Relaxed structures from a DFT study of these cases:
- an O vacancy with added NH near the interface of amorphous SiO2 on amorphous InGaZnO4
- an O vacancy near the interface of amorphous SiO2 on amorphous InGaZnO4

They can include metastable forms and reference structures, such as a clean host or a free molecule. Learned potentials proposed many of the starting structures, and made any amorphous part.

A periodic cell (Ga20HIn20NO149Si35Zn20, charge +1, net moment 1 μB), relaxed in r2SCAN:
246
Lattice="11 0 0 0 11 0 0 0 26.3236" pbc="T T T"
Si 9.314 10.079 0.125
O 4.771 10.292 0.052
O 7.625 9.968 0.232
O 6.731 1.891 0.348
O 9.775 0.555 0.417
O 4.661 3.741 0.529
O 1.574 7.486 0.516
Zn 8.851 2.153 0.575
Zn 0.467 5.802 0.591
Ga 6.28 0.171 0.738
O 2.183 2.515 0.738
O 2.124 10.439 0.816
In 5.421 5.782 0.9
O 9.56 6.033 0.998
O 6.657 7.452 1.146
O 10.02 9.048 1.189
In 8.638 7.581 1.899
Ga 0.94 8.738 1.901
Zn 3.017 3.892 1.98
In 1.906 1.013 2.205
O 9.07 3.237 2.157
O 1.08 4.741 2.192
O 6.048 10.82 2.506
O 4.325 5.41 2.665
Zn 4.62 9.407 2.722
O 2.734 8.477 2.838
Ga 10.707 3.62 2.854
O 10.991 7.486 3.086
O 0.751 10.27 3.138
O 6.022 2.863 3.173
O 0.474 2.036 3.353
Zn 7.878 2.498 3.441
O 3.51 10.958 3.358
O 3.158 2.571 3.465
Zn 3.69 7.006 3.736
O 8.175 8.579 3.663
Ga 5.579 4.535 3.787
O 7.043 5.65 3.888
Zn 0.827 5.915 3.892
Zn 7.417 10.318 3.862
In 5.037 1.239 4.022
O 8.567 0.859 4.231
Ga 2.246 9.855 4.167
O 5.155 8.244 4.274
O 10.385 4.532 4.497
In 10.646 0.632 4.677
In 9.968 8.173 4.78
O 2.442 6.148 4.928
Zn 6.853 7.431 4.854
Ga 2.556 2.234 5.183
O 6.187 10.933 5.295
O 1.747 0.593 5.437
In 8.436 4.966 5.352
O 4.808 4.631 5.465
O 7.303 3.202 5.602
O 2.669 9.026 5.715
O 10.605 9.837 5.733
O 8.584 6.979 5.839
O 4.257 1.922 5.936
Zn 5.053 9.341 5.981
O 0.197 6.98 6.1
O 10.078 1.886 6.337
O 1.878 3.585 6.32
Zn 10.865 3.67 6.331
Ga 3.188 5.018 6.285
In 7.897 1.259 6.35
Ga 1.895 7.539 6.497
Ga 5.684 3.567 6.751
O 6.243 7.995 6.97
O 9.452 4.793 7.289
In 2.036 10.503 7.281
O 3.039 6.427 7.44
Ga 10.042 6.622 7.533
O 8.222 10.536 7.456
O 6.165 1.909 7.642
Zn 10.075 9.823 7.594
O 4.257 10.206 7.561
Ga 4.534 1.028 7.663
O 6.595 4.927 7.766
O 4.016 3.939 7.902
Ga 7.558 8.877 7.899
O 1.529 8.618 8.138
O 2.758 1.315 8.268
O 9.244 8.127 8.283
O 0.319 0.018 8.443
Zn 10.338 1.669 8.351
Ga 2.379 3.108 8.405
Zn 5.713 6.668 8.371
O 8.484 2.263 8.571
Ga 8.011 4.075 8.649
O 0.549 3.248 8.787
O 0.416 6.161 8.808
In 2.329 7.021 9.393
Ga 6.822 1.566 9.485
O 4.382 7.703 9.471
O 6.885 9.2 9.603
O 5.048 0.784 9.653
Ga 10.86 4.692 9.722
In 4.796 9.689 9.739
Zn 4.828 4.166 9.793
O 9.023 4.989 9.919
Zn 0.823 9.623 9.911
O 6.589 3.36 10.098
O 3.083 3.117 10.258
O 6.383 6.3 10.406
O 2.725 10.117 10.468
O 3.581 5.621 10.577
In 2.999 1.131 10.695
O 10.281 10.405 10.853
O 7.547 0.783 11.018
In 8.334 9.731 10.963
Ga 8.045 6.046 11.112
O 1.391 8.047 11.091
Ga 4.841 6.888 11.276
O 0.646 4.974 11.395
O 9.729 2.537 11.509
Zn 2.514 4.361 11.623
O 9.068 7.456 11.665
Ga 10.552 0.932 11.859
O 4.799 8.729 11.935
In 7.65 2.681 12.024
O 1.316 1.53 12.069
In 0.18 6.956 12.377
O 3.814 0.419 12.505
N 7.729 4.781 12.51
Zn 10.708 3.776 12.638
In 2.742 9.206 12.573
O 5.623 2.547 12.885
O 7.58 9.5 12.896
O 4.617 6.259 13.068
Si 4.874 1.181 13.445
H 7.307 5.006 13.422
O 9.939 0.045 13.452
O 2.883 4.449 13.538
O 2.112 7.137 13.489
Ga 5.736 9.182 13.535
O 10.226 5.469 13.606
Zn 8.527 7.933 13.59
O 10.443 8.396 13.783
O 5.955 0.085 13.915
Zn 7.921 0.187 13.857
Si 3.229 6.054 13.876
O 1.377 10.265 13.878
In 1.795 1.471 14.148
O 8.257 2.066 14.087
O 10.923 2.641 14.188
Si 10.822 9.896 14.223
O 6.586 7.734 14.391
In 4.828 3.837 14.45
O 4.04 9.221 14.51
O 3.937 1.89 14.598
Si 9.524 2.521 15.017
O 6.365 5.05 15
Si 9.741 5.434 15.152
O 8.531 6.532 15.28
Si 6.864 6.512 15.422
O 3.571 5.876 15.502
O 9.145 4.002 15.56
O 10.354 10.036 15.778
O 1.644 1.747 16.139
O 10.967 5.793 16.119
Si 4.026 9.586 16.103
O 9.717 1.551 16.29
O 5.363 10.43 16.409
O 7.875 10.791 16.472
O 2.745 10.416 16.612
Si 9.482 0.018 16.719
O 4.372 3.776 16.759
O 6.501 6.946 16.929
Si 3.529 5.198 16.99
O 4.181 8.27 17.015
Si 6.482 0.186 17.242
O 6.168 1.793 17.195
Si 2.33 0.861 17.262
O 2.031 4.907 17.484
Si 0.524 5.526 17.6
Si 4.867 2.565 17.806
Si 5.236 7.375 17.842
O 3.659 1.529 17.944
O 4.358 6.022 18.101
O 0.587 6.99 18.279
O 9.861 10.737 18.251
O 1.314 0.66 18.501
O 10.574 4.538 18.457
O 6.506 10.68 18.779
Si 10.856 0.637 19.174
O 5.286 3.246 19.205
O 5.845 8.121 19.15
O 10.093 2.06 19.268
O 2.615 8.094 19.576
Si 10.351 3.571 19.743
Si 1.172 7.373 19.723
Si 5.91 9.613 19.846
O 4.367 9.941 20.229
O 3.134 3.999 20.434
O 0.189 8.385 20.505
O 0.046 0.006 20.639
O 0.678 3.503 20.646
Si 4.727 3.885 20.583
O 1.367 6.014 20.558
O 9.14 4.118 20.689
O 5.272 5.395 20.809
Si 3.344 8.845 20.82
Si 1.784 4.56 21.095
O 6.73 9.705 21.223
Si 0.596 9.692 21.391
O 2.201 9.643 21.638
O 4.078 7.688 21.707
O 5.088 2.973 21.861
Si 5.016 6.411 22.047
Si 8.865 3.953 22.28
O 6.48 6.938 22.424
O 7.615 2.977 22.525
O 1.906 4.694 22.69
Si 6.81 10.331 22.741
O 6.123 0.798 22.811
O 8.909 7.994 22.841
O 10.919 9.66 22.836
Si 6.159 2.398 22.931
O 10.215 3.438 22.997
O 8.534 5.38 23.03
O 8.404 10.566 23.009
Si 7.851 6.855 23.232
O 4.357 5.541 23.272
Si 9.455 9.415 23.427
O 6.167 9.357 23.836
Si 2.917 5.056 23.885
O 5.769 2.873 24.44
Si 10.601 3.44 24.578
O 2.377 6.357 24.7
O 0.761 2.345 24.832
O 2.981 3.7 24.783
O 7.58 6.909 24.838
O 9.629 9.382 25.02
O 3.017 0.928 25.134
O 2.849 9.089 25.072
O 10.931 4.928 25.182
O 9.157 3.167 25.306
Si 2.269 2.372 25.441
In 8.727 5.261 25.637
In 6.206 8.457 25.648
Si 2.769 7.575 25.699
Si 3.17 10.475 25.898
Si 5.951 3.203 26.023
O 6.883 4.538 26.25
O 4.325 7.271 26.167

A periodic cell (Ga20HIn20NO149Si35Zn20, charge +2), relaxed in r2SCAN:
246
Lattice="11 0 0 0 11 0 0 0 26.3236" pbc="T T T"
Si 9.317 10.082 0.135
O 4.757 10.266 0.098
O 7.628 9.961 0.234
O 6.738 1.887 0.348
O 9.771 0.549 0.491
O 4.676 3.732 0.548
O 1.58 7.471 0.509
Zn 8.845 2.152 0.593
Zn 0.47 5.793 0.59
Ga 6.285 0.167 0.728
O 2.195 2.501 0.75
O 2.095 10.409 0.814
In 5.426 5.775 0.88
O 9.557 6.015 1.001
O 6.639 7.459 1.156
O 10.025 9.032 1.184
In 8.626 7.574 1.874
Ga 0.949 8.739 1.87
Zn 3.036 3.88 1.971
In 1.898 1.001 2.196
O 9.078 3.227 2.183
O 1.095 4.734 2.197
O 6.059 10.834 2.503
O 4.331 5.413 2.661
Zn 4.629 9.408 2.657
O 2.754 8.471 2.819
Ga 10.723 3.616 2.856
O 0.025 7.484 3.08
O 0.754 10.258 3.147
O 6.04 2.869 3.178
O 3.515 10.956 3.332
O 0.496 2.036 3.371
Zn 7.887 2.491 3.466
O 3.179 2.571 3.474
Zn 3.707 7.005 3.716
O 8.194 8.584 3.652
Ga 5.583 4.54 3.776
Zn 7.424 10.319 3.84
O 7.043 5.661 3.897
Zn 0.852 5.91 3.878
In 5.032 1.248 4
Ga 2.269 9.838 4.139
O 8.58 0.847 4.248
O 5.175 8.253 4.238
O 10.401 4.531 4.498
In 10.666 0.617 4.671
Zn 6.877 7.451 4.831
In 10.003 8.176 4.758
O 2.457 6.159 4.946
Ga 2.56 2.23 5.182
In 8.447 4.965 5.333
O 6.192 10.943 5.276
O 1.761 0.586 5.445
O 4.813 4.618 5.458
O 7.323 3.192 5.609
O 2.701 9.031 5.696
O 10.598 9.837 5.748
O 8.608 6.985 5.812
O 4.264 1.918 5.946
Zn 5.055 9.372 5.931
O 0.235 6.996 6.101
O 10.1 1.859 6.348
O 1.878 3.584 6.316
Zn 10.867 3.658 6.316
Ga 3.193 4.99 6.278
In 7.909 1.237 6.352
Ga 1.956 7.528 6.473
Ga 5.679 3.536 6.734
O 6.245 7.999 6.89
O 9.459 4.796 7.264
In 2.049 10.489 7.27
O 3.234 6.475 7.401
Ga 10.073 6.612 7.518
O 8.174 10.512 7.498
O 6.168 1.886 7.626
Zn 10.035 9.825 7.589
O 4.275 10.174 7.554
Ga 4.544 0.996 7.663
O 6.533 4.934 7.755
O 3.999 3.954 7.916
Ga 7.548 8.81 7.92
Zn 5.356 6.629 8.018
O 1.589 8.591 8.126
O 2.771 1.297 8.285
O 9.263 8.106 8.272
Zn 10.348 1.664 8.352
Ga 2.393 3.099 8.439
O 0.316 10.985 8.45
O 8.492 2.279 8.538
Ga 7.972 4.095 8.631
O 0.494 6.109 8.746
O 0.556 3.222 8.8
Ga 6.852 1.538 9.432
In 2.354 7.017 9.399
O 4.454 7.625 9.487
O 5.085 0.728 9.644
O 6.908 9.111 9.637
Ga 10.843 4.689 9.686
Zn 4.846 4.216 9.848
O 9.011 5.042 9.844
In 4.824 9.63 9.758
Zn 0.837 9.624 9.907
O 6.594 3.317 10.07
O 3.102 3.115 10.282
O 2.746 10.087 10.451
O 3.479 5.628 10.634
In 3.031 1.112 10.678
O 6.326 6.041 10.69
O 10.302 10.39 10.866
O 7.59 0.751 10.965
In 8.364 9.668 10.987
O 1.36 8.056 11.053
Ga 8.062 5.949 11.192
O 0.496 4.938 11.414
Ga 4.811 6.822 11.359
O 9.675 2.483 11.469
Zn 2.373 4.317 11.63
O 9.039 7.432 11.686
Ga 10.575 0.923 11.886
O 4.781 8.68 11.947
O 1.332 1.513 12.027
In 7.551 2.627 12.008
In 0.171 6.985 12.369
O 3.822 0.387 12.484
N 8.194 4.598 12.536
Zn 10.224 3.94 12.615
In 2.744 9.236 12.6
O 5.573 2.549 12.828
O 7.577 9.522 12.916
O 4.545 6.173 13.139
Si 4.846 1.185 13.433
O 9.919 0.057 13.456
O 2.756 4.431 13.549
H 7.788 4.818 13.452
O 2.078 7.164 13.47
Ga 5.728 9.184 13.535
Zn 8.515 7.943 13.613
O 10.373 5.524 13.725
O 10.429 8.42 13.768
O 5.935 0.101 13.909
Si 3.124 6.026 13.903
O 1.363 10.302 13.859
Zn 7.905 0.172 13.952
O 10.818 2.683 14.049
In 1.75 1.589 14.104
O 8.194 2.064 14.102
Si 10.821 9.914 14.222
O 6.576 7.697 14.328
In 4.8 3.897 14.379
O 3.906 1.936 14.549
O 4.037 9.225 14.505
O 6.4 5.009 14.938
Si 9.486 2.529 14.991
Si 9.753 5.46 15.232
O 8.518 6.533 15.28
Si 6.841 6.483 15.377
O 3.474 5.872 15.519
O 9.153 4.012 15.563
O 10.351 10.037 15.777
O 1.616 1.809 16.093
Si 4.006 9.608 16.099
O 9.741 1.557 16.248
O 10.94 5.841 16.217
O 5.364 10.424 16.399
O 7.871 10.822 16.43
O 2.731 10.47 16.56
Si 9.482 0.033 16.708
O 4.371 3.797 16.737
O 6.428 6.933 16.865
Si 3.492 5.187 17.004
O 4.131 8.295 17.018
Si 6.476 0.194 17.231
Si 2.305 0.912 17.213
O 6.154 1.796 17.183
O 2.008 4.869 17.528
Si 0.523 5.528 17.679
Si 4.859 2.585 17.785
Si 5.196 7.383 17.819
O 3.634 1.565 17.906
O 4.317 6.037 18.097
O 9.834 10.759 18.244
O 0.618 6.99 18.346
O 1.276 0.706 18.439
O 10.549 4.549 18.51
O 6.523 10.676 18.761
O 5.845 8.125 19.11
Si 10.845 0.651 19.164
O 5.279 3.26 19.188
O 10.066 2.064 19.291
O 2.643 8.083 19.631
Si 10.334 3.568 19.783
Si 1.201 7.366 19.79
Si 5.923 9.607 19.828
O 4.388 9.944 20.231
O 3.129 3.974 20.433
O 0.083 0.005 20.612
Si 4.724 3.89 20.574
O 1.384 6.002 20.617
O 0.217 8.381 20.563
O 0.669 3.488 20.67
O 9.129 4.121 20.732
O 5.248 5.407 20.806
Si 3.373 8.859 20.857
Si 1.79 4.531 21.116
O 6.747 9.687 21.207
Si 0.625 9.713 21.406
O 2.229 9.669 21.665
O 4.115 7.714 21.753
O 5.104 2.981 21.851
Si 5.03 6.411 22.061
Si 8.869 3.949 22.322
O 6.51 6.907 22.431
O 7.615 2.984 22.576
O 1.927 4.635 22.712
Si 6.81 10.325 22.723
O 6.12 0.792 22.783
O 10.928 9.71 22.843
Si 6.153 2.39 22.929
O 8.933 8.001 22.861
O 10.222 3.419 23.021
O 8.4 10.569 23.003
O 8.565 5.378 23.092
O 4.372 5.534 23.284
Si 7.874 6.862 23.251
Si 9.467 9.438 23.427
O 6.163 9.36 23.828
Si 2.935 5.035 23.893
O 5.741 2.839 24.444
Si 10.618 3.42 24.596
O 2.377 6.338 24.695
O 0.776 2.325 24.848
O 3.001 3.69 24.812
O 7.595 6.929 24.857
O 9.646 9.425 25.022
O 2.852 9.075 25.07
O 3.03 0.91 25.157
O 10.946 4.911 25.197
O 9.176 3.151 25.332
Si 2.285 2.358 25.45
In 8.738 5.252 25.619
In 6.203 8.453 25.636
Si 2.772 7.557 25.688
Si 3.162 10.452 25.907
Si 5.951 3.193 26.015
O 6.883 4.534 26.218
O 4.329 7.259 26.155

A periodic cell (Ga20HIn20NO149Si35Zn20), relaxed in r2SCAN:
246
Lattice="11 0 0 0 11 0 0 0 26.3236" pbc="T T T"
O 4.808 10.281 0.01
Si 9.322 10.06 0.135
O 7.635 9.952 0.234
O 6.756 1.873 0.344
O 9.787 0.534 0.427
O 4.694 3.714 0.546
O 1.569 7.48 0.515
Zn 8.861 2.131 0.608
Zn 0.471 5.787 0.615
Ga 6.293 0.158 0.745
O 2.207 2.509 0.757
O 2.172 10.454 0.816
In 5.424 5.757 0.899
O 9.559 6.014 0.996
O 6.66 7.424 1.134
O 10.021 9.021 1.192
In 8.634 7.554 1.904
Ga 0.922 8.695 1.931
Zn 2.99 3.889 2.014
In 1.908 0.997 2.215
O 9.04 3.223 2.18
O 1.061 4.723 2.208
O 6.031 10.79 2.501
O 4.302 5.389 2.654
Zn 4.605 9.383 2.744
O 2.712 8.454 2.844
Ga 10.685 3.6 2.866
O 10.959 7.455 3.097
O 0.742 10.248 3.125
O 5.992 2.829 3.158
O 0.445 2.004 3.334
O 3.501 10.929 3.371
O 3.131 2.542 3.47
Zn 7.853 2.493 3.482
O 8.156 8.567 3.647
Zn 3.66 6.977 3.739
Ga 5.557 4.502 3.777
O 7.019 5.615 3.862
Zn 0.781 5.887 3.94
Zn 7.398 10.299 3.873
In 5.024 1.211 4.034
O 8.548 0.834 4.237
Ga 2.224 9.842 4.18
O 5.132 8.204 4.273
O 10.361 4.502 4.501
In 10.628 0.613 4.678
Zn 6.827 7.401 4.839
In 9.932 8.153 4.793
O 2.421 6.117 4.926
Ga 2.538 2.21 5.192
O 6.157 10.891 5.292
O 1.732 0.562 5.429
O 4.779 4.592 5.448
In 8.406 4.948 5.356
O 7.285 3.167 5.567
O 2.649 8.992 5.712
O 10.604 9.813 5.724
O 8.532 6.965 5.807
O 4.236 1.894 5.932
Zn 5.036 9.298 5.994
O 0.167 6.949 6.09
O 10.074 1.852 6.341
O 1.862 3.566 6.308
Ga 3.171 4.998 6.292
In 7.902 1.248 6.369
Zn 10.85 3.64 6.365
Ga 1.863 7.516 6.506
Ga 5.653 3.54 6.746
O 6.22 7.964 6.986
O 9.437 4.771 7.25
In 2.02 10.475 7.287
O 3.019 6.411 7.437
O 8.208 10.495 7.433
O 6.141 1.877 7.611
Ga 10.045 6.575 7.559
Zn 10.065 9.799 7.59
O 4.228 10.17 7.557
Ga 4.516 0.989 7.657
O 6.588 4.918 7.701
O 3.997 3.927 7.899
Ga 7.547 8.841 7.902
O 1.498 8.589 8.127
O 2.74 1.3 8.252
O 9.242 8.098 8.253
O 0.303 -0.001 8.437
Zn 10.312 1.648 8.395
Ga 2.356 3.093 8.405
Zn 5.721 6.628 8.405
O 8.449 2.238 8.522
Ga 7.954 4.052 8.645
O 0.52 3.237 8.742
O 0.426 6.101 8.785
In 2.311 6.995 9.401
Ga 6.796 1.531 9.462
O 4.378 7.651 9.483
O 5.03 0.745 9.619
O 6.881 9.169 9.607
Ga 10.806 4.652 9.721
Zn 4.772 4.156 9.832
O 8.98 5.043 9.813
In 4.789 9.641 9.751
Zn 0.804 9.613 9.916
O 6.548 3.338 10.019
O 3.038 3.111 10.252
O 2.728 10.09 10.44
O 6.354 6.211 10.457
O 3.507 5.597 10.624
In 3.005 1.11 10.672
O 10.273 10.396 10.849
O 7.506 0.75 10.994
In 8.337 9.693 10.977
O 1.366 8.045 11.058
Ga 8.024 5.924 11.194
O 9.739 2.498 11.317
Ga 4.82 6.824 11.311
O 0.513 4.975 11.396
Zn 2.344 4.32 11.623
O 9.01 7.437 11.659
Ga 10.57 0.968 11.816
O 1.351 1.504 12.021
In 7.645 2.677 11.954
O 4.785 8.663 11.956
O 3.867 0.37 12.443
In 0.163 6.99 12.36
N 8.202 4.617 12.513
Zn 10.203 3.985 12.606
In 2.739 9.239 12.579
O 5.606 2.541 12.767
O 7.575 9.524 12.918
O 4.602 6.098 13.096
O 9.935 0.108 13.416
Si 4.865 1.195 13.394
H 7.765 4.813 13.41
O 2.159 7.196 13.434
O 2.764 4.443 13.535
Ga 5.735 9.203 13.531
Zn 8.525 7.931 13.575
O 10.434 8.473 13.726
Zn 7.915 0.229 13.832
O 10.541 5.61 13.793
O 5.943 0.12 13.924
Si 3.161 6.031 13.871
O 1.381 10.33 13.857
O 10.84 2.696 14.049
In 1.743 1.63 14.097
O 8.21 2.097 14.103
In 4.867 3.927 14.242
Si 10.825 9.961 14.179
O 6.544 7.699 14.326
O 3.914 1.972 14.489
O 4.048 9.255 14.511
Si 9.508 2.572 14.977
O 6.378 5.021 15.029
Si 9.803 5.515 15.204
O 8.528 6.56 15.222
Si 6.858 6.503 15.374
O 9.202 4.062 15.548
O 3.495 5.903 15.495
O 10.357 10.088 15.74
O 1.646 1.819 16.103
Si 4.023 9.628 16.097
O 9.736 1.605 16.259
O 10.878 5.925 16.309
O 5.37 10.452 16.422
O 7.887 10.835 16.471
O 2.746 10.474 16.587
Si 9.496 0.072 16.685
O 4.364 3.801 16.736
O 6.488 6.99 16.875
Si 3.517 5.204 16.966
O 4.155 8.314 17.018
Si 6.494 0.219 17.237
Si 2.334 0.926 17.218
O 6.179 1.822 17.193
O 2.026 4.917 17.509
Si 0.537 5.555 17.702
Si 4.874 2.61 17.771
Si 5.228 7.402 17.802
O 3.666 1.57 17.917
O 4.354 6.049 18.065
O 9.883 10.772 18.216
O 0.642 7.001 18.409
O 1.322 0.731 18.468
O 10.601 4.549 18.553
O 6.526 10.705 18.777
O 5.845 8.142 19.118
Si 10.878 0.646 19.156
O 5.301 3.278 19.183
O 10.095 2.055 19.32
O 2.673 8.108 19.666
Si 10.36 3.56 19.804
Si 1.25 7.36 19.836
Si 5.94 9.622 19.83
O 4.416 9.969 20.274
O 3.139 3.902 20.456
Si 4.738 3.881 20.571
O 1.474 5.99 20.64
O 0.261 8.345 20.642
O 0.098 10.973 20.601
O 0.678 3.487 20.719
O 9.142 4.106 20.743
O 5.204 5.418 20.807
Si 3.4 8.883 20.891
Si 1.823 4.507 21.14
O 6.783 9.685 21.202
Si 0.648 9.712 21.434
O 2.253 9.694 21.697
O 5.155 2.986 21.847
O 4.135 7.735 21.791
Si 5.037 6.417 22.071
Si 8.89 3.939 22.334
O 6.536 6.886 22.399
O 7.65 2.959 22.597
O 1.961 4.628 22.733
Si 6.831 10.31 22.722
O 6.136 0.777 22.783
O 8.951 7.993 22.843
Si 6.18 2.376 22.936
O 10.941 9.727 22.866
O 10.244 3.42 23.035
O 8.418 10.562 23.014
O 8.579 5.373 23.086
Si 7.888 6.857 23.242
O 4.395 5.549 23.307
Si 9.478 9.424 23.436
O 6.193 9.324 23.809
Si 2.954 5.056 23.917
O 5.755 2.822 24.444
Si 10.638 3.43 24.613
O 2.386 6.369 24.691
O 0.805 2.341 24.849
O 3.021 3.718 24.839
O 7.6 6.925 24.841
O 9.641 9.371 25.028
O 3.059 0.938 25.134
O 2.858 9.09 25.074
O 10.964 4.924 25.198
O 9.201 3.153 25.348
Si 2.31 2.375 25.465
In 8.74 5.251 25.628
In 6.208 8.452 25.647
Si 2.771 7.578 25.706
Si 3.199 10.479 25.893
Si 5.967 3.18 26.019
O 6.887 4.53 26.201
O 4.323 7.264 26.178

A periodic cell (Ga20HIn20NO149Si35Zn20, charge +4, net moment 2 μB), relaxed in r2SCAN:
246
Lattice="11 0 0 0 11 0 0 0 26.3236" pbc="T T T"
Si 9.29 10.082 0.083
O 7.605 9.971 0.161
O 4.697 10.254 0.161
O 6.728 1.893 0.441
O 9.735 0.544 0.519
Zn 0.462 5.783 0.536
O 1.544 7.464 0.504
Zn 8.831 2.156 0.613
O 4.647 3.755 0.585
Ga 6.26 0.154 0.714
O 2.166 2.514 0.727
O 2.022 10.395 0.816
In 5.404 5.796 0.901
O 9.549 5.991 0.985
O 6.634 7.471 1.144
O 9.989 9.035 1.143
Ga 0.917 8.757 1.839
In 8.621 7.558 1.867
Zn 3.023 3.885 1.956
In 1.864 1.02 2.168
O 9.064 3.268 2.173
O 1.085 4.765 2.179
O 6.035 10.835 2.496
Zn 4.578 9.426 2.585
O 4.306 5.448 2.683
O 2.702 8.479 2.808
Ga 10.717 3.666 2.854
O 10.965 7.514 3.068
O 5.981 2.908 3.181
O 0.688 10.249 3.172
O 0.441 2.051 3.312
O 3.475 10.97 3.307
Zn 7.827 2.582 3.436
O 3.122 2.573 3.46
O 8.158 8.579 3.627
Zn 3.672 7.033 3.714
Ga 5.562 4.583 3.788
Zn 0.847 5.965 3.831
Zn 7.428 10.331 3.783
O 7.03 5.694 3.916
In 5.003 1.254 3.976
Ga 2.241 9.846 4.112
O 8.512 0.922 4.16
O 5.12 8.308 4.217
O 10.392 4.591 4.492
In 10.611 0.648 4.614
In 9.973 8.241 4.748
Zn 6.847 7.486 4.799
O 2.418 6.184 4.96
Ga 2.51 2.205 5.164
O 6.231 10.95 5.246
O 1.665 0.576 5.43
In 8.439 5.014 5.366
O 4.793 4.623 5.469
O 7.322 3.246 5.583
O 2.633 9.071 5.697
O 10.084 9.993 5.754
O 4.194 1.848 5.912
O 8.634 7.016 5.862
Zn 5.028 9.403 5.887
O 0.226 7.178 6.147
In 7.924 1.268 6.274
O 10.082 1.913 6.282
O 1.853 3.573 6.311
Zn 10.843 3.714 6.295
Ga 3.157 4.973 6.252
Ga 1.973 7.553 6.496
Ga 5.686 3.566 6.736
O 6.222 8.03 6.829
O 9.473 4.854 7.325
In 2.028 10.526 7.266
O 3.218 6.45 7.4
O 6.154 1.889 7.527
Ga 9.998 6.723 7.477
O 4.28 10.172 7.517
Ga 4.527 1.004 7.662
Zn 9.906 9.967 7.662
O 6.527 4.955 7.775
O 7.909 10.708 7.794
O 4.001 3.924 7.898
Zn 5.34 6.628 7.926
Ga 7.45 8.851 7.927
O 1.71 8.641 8.212
O 2.758 1.274 8.307
Zn 10.402 1.722 8.293
O 9.192 8.227 8.283
O 0.297 0.007 8.447
O 8.537 2.279 8.447
Ga 2.397 3.076 8.425
Ga 7.927 4.044 8.66
O 0.575 3.277 8.816
O 0.418 6.234 8.79
Ga 7.016 1.204 9.145
In 2.391 6.966 9.39
O 4.5 7.574 9.469
O 5.114 0.684 9.593
Ga 10.802 4.752 9.626
O 6.834 8.903 9.666
In 4.803 9.609 9.739
Zn 4.885 4.079 9.835
O 6.623 3.169 9.942
Zn 0.964 9.585 9.921
O 8.975 4.862 9.972
O 3.113 3.099 10.257
O 3.55 5.59 10.632
O 7.635 0.5 10.744
O 2.864 10.125 10.717
In 3.036 1.143 10.805
In 8.417 9.488 10.858
O 10.386 10.173 10.907
O 6.41 5.824 10.998
O 1.508 7.977 11.089
Ga 8.165 5.878 11.317
Ga 4.898 6.767 11.261
O 0.45 4.966 11.423
O 9.582 2.243 11.486
Zn 2.384 4.337 11.55
O 9.131 7.413 11.61
In 7.562 2.388 11.667
Ga 10.578 0.722 11.863
O 1.174 1.656 11.988
O 4.792 8.516 11.989
In 0.191 6.966 12.313
Zn 10.565 3.559 12.432
In 2.743 8.93 12.707
O 3.63 1.294 12.842
O 7.619 9.449 12.822
O 5.985 2.707 12.889
N 8.876 4.814 12.878
O 4.479 5.955 13.213
O 9.937 0.005 13.506
O 5.935 0.108 13.468
Si 5.075 1.487 13.539
O 2.453 4.202 13.48
O 2.068 6.863 13.48
Ga 5.801 9.167 13.464
Zn 8.569 7.944 13.58
H 5.269 5.623 13.71
O 1.379 10.125 13.729
Zn 7.928 0.12 13.795
O 9.566 5.664 13.767
O 10.445 8.307 13.797
In 1.938 2.085 13.966
Si 3.025 5.653 14.001
O 10.816 2.828 14.192
Si 10.878 9.827 14.217
O 8.155 1.967 14.41
O 6.769 7.718 14.399
O 4.15 9.221 14.458
O 6.415 5.19 14.913
O 4.846 2.046 15.023
Si 9.56 2.462 15.127
In 6.513 3.199 15.214
Si 9.538 5.365 15.479
O 3.383 5.649 15.571
Si 6.891 6.588 15.57
O 8.931 3.884 15.737
O 10.42 9.939 15.776
O 2.033 2.121 15.944
O 8.501 6.498 15.918
Si 4.087 9.725 16.027
O 10.997 5.524 16.084
O 9.964 1.471 16.311
O 5.501 10.495 16.271
O 2.822 10.657 16.336
O 7.983 10.818 16.533
Si 9.608 10.942 16.747
O 6.217 7.012 16.933
O 4.059 8.487 17.044
Si 2.465 1.073 17.069
O 4.606 3.857 17.061
Si 3.507 5.076 17.086
Si 6.56 0.19 17.253
O 6.345 1.86 17.269
O 2.019 4.668 17.578
Si 0.566 5.389 17.627
O 3.788 1.5 17.937
Si 4.997 7.483 17.884
Si 4.979 2.556 17.975
O 4.102 6.158 18.128
O 1.298 0.91 18.164
O 0.679 6.901 18.189
O 9.997 10.679 18.269
O 10.507 4.515 18.479
O 6.419 10.687 18.77
Si 10.997 0.685 19.081
O 5.705 8.164 19.173
O 10.11 2.026 19.288
O 5.398 3.041 19.445
O 2.63 8.117 19.564
Si 1.197 7.361 19.654
Si 10.325 3.542 19.778
Si 5.826 9.644 19.878
O 4.305 9.979 20.324
O 3.141 3.973 20.385
O 0.187 8.389 20.393
O 0.42 0.035 20.476
O 1.387 6.016 20.518
O 0.662 3.522 20.663
Si 4.711 3.816 20.693
O 9.092 4.061 20.709
O 5.291 5.319 20.862
Si 3.337 8.801 20.864
Si 1.803 4.562 21.062
O 6.693 9.726 21.226
Si 0.632 9.673 21.307
O 4.103 7.63 21.692
O 2.177 9.472 21.754
O 4.934 2.981 22.049
Si 5.045 6.377 22.066
Si 8.807 3.917 22.297
O 6.511 6.927 22.41
O 7.515 3.001 22.56
O 1.96 4.694 22.657
O 10.803 9.784 22.663
O 6.042 0.792 22.848
Si 6.72 10.325 22.756
O 8.921 7.998 22.865
Si 6.085 2.384 23.009
O 10.149 3.358 23.007
O 8.549 5.359 23.07
O 8.3 10.564 23.067
Si 7.869 6.848 23.231
O 4.396 5.555 23.334
Si 9.425 9.46 23.382
O 6.044 9.342 23.829
Si 2.944 5.033 23.878
O 5.755 2.823 24.541
Si 10.584 3.383 24.566
O 2.356 6.303 24.72
O 0.754 2.309 24.826
O 2.984 3.67 24.777
O 7.579 6.908 24.841
O 9.706 9.483 24.971
O 2.819 9.062 25.079
O 2.999 0.891 25.168
O 10.894 4.89 25.155
Si 2.265 2.35 25.427
O 9.159 3.123 25.351
In 8.704 5.239 25.596
In 6.173 8.425 25.614
Si 2.746 7.543 25.688
Si 3.114 10.437 25.917
Si 5.944 3.197 26.097
O 4.301 7.262 26.174
O 6.886 4.528 26.311
